Relaxed structures: Fd-3m LaMg2(111) on Pnma LaFeO3(110)

3 cells of LaMg2(111) on 2 of LaFeO3(110), with [11-2] along [001]; the film is strained by +3.2% and +3.2% in the plane and −2.8% along its normal. The learned potential PET-MAD placed the film on the substrate, for up to three pairs of terminations. DFT then relaxed up to 6 Å on each side of the interface, with the rest of the substrate held and the rest of the film rigid, and the same atoms of each slab alone.

The strained slab of Fd-3m LaMg2(111) alone (18 La and 36 Mg atoms), relaxed in r2SCAN+rVV10:
54
Lattice="-11.0664 0 0 -5.5332 -9.5853 0 0 0 25.6" pbc="T T F"
La -14.567 -8.106 6.491
La -9.033 -4.913 6.489
La -3.5 -1.717 6.489
Mg -10.873 -8.115 6.812
Mg -5.34 -4.92 6.813
Mg -10.873 -1.724 6.812
La -7.215 -8.06 7.588
La -12.748 -4.864 7.589
La -7.216 -1.669 7.588
Mg -12.711 -8.088 9.365
Mg -9.979 -6.508 9.364
Mg -4.443 -6.475 9.364
Mg -7.179 -4.891 9.365
Mg -9.975 -3.28 9.363
Mg -4.445 -3.313 9.364
Mg -1.646 -1.697 9.366
Mg -9.978 -0.117 9.364
Mg -4.442 -0.085 9.363
La -7.195 -8.096 11.167
La -12.73 -4.899 11.165
La -7.195 -1.704 11.167
Mg -14.577 -8.09 11.821
Mg -9.044 -4.895 11.821
Mg -3.511 -1.7 11.821
La -10.888 -8.092 12.504
La -5.354 -4.897 12.504
La -10.888 -1.702 12.504
Mg -5.357 -8.094 14.28
Mg -13.656 -6.495 14.278
Mg -8.121 -6.494 14.277
Mg -10.89 -4.899 14.28
Mg -8.123 -3.3 14.278
Mg -2.588 -3.299 14.277
Mg -5.357 -1.704 14.28
Mg -8.121 -0.104 14.277
Mg -2.59 -0.105 14.278
La -10.893 -8.091 16.151
La -5.36 -4.896 16.151
La -10.893 -1.701 16.151
Mg -7.202 -8.095 16.694
Mg -12.735 -4.9 16.694
Mg -7.202 -1.705 16.694
La -14.585 -8.096 17.376
La -9.052 -4.901 17.376
La -3.519 -1.706 17.376
Mg -9.052 -8.095 19.07
Mg -11.822 -6.497 19.07
Mg -6.283 -6.499 19.071
Mg -3.518 -4.9 19.07
Mg -11.816 -3.304 19.071
Mg -6.288 -3.301 19.07
Mg -9.052 -1.705 19.07
Mg -6.283 -0.108 19.071
Mg -0.755 -0.106 19.07
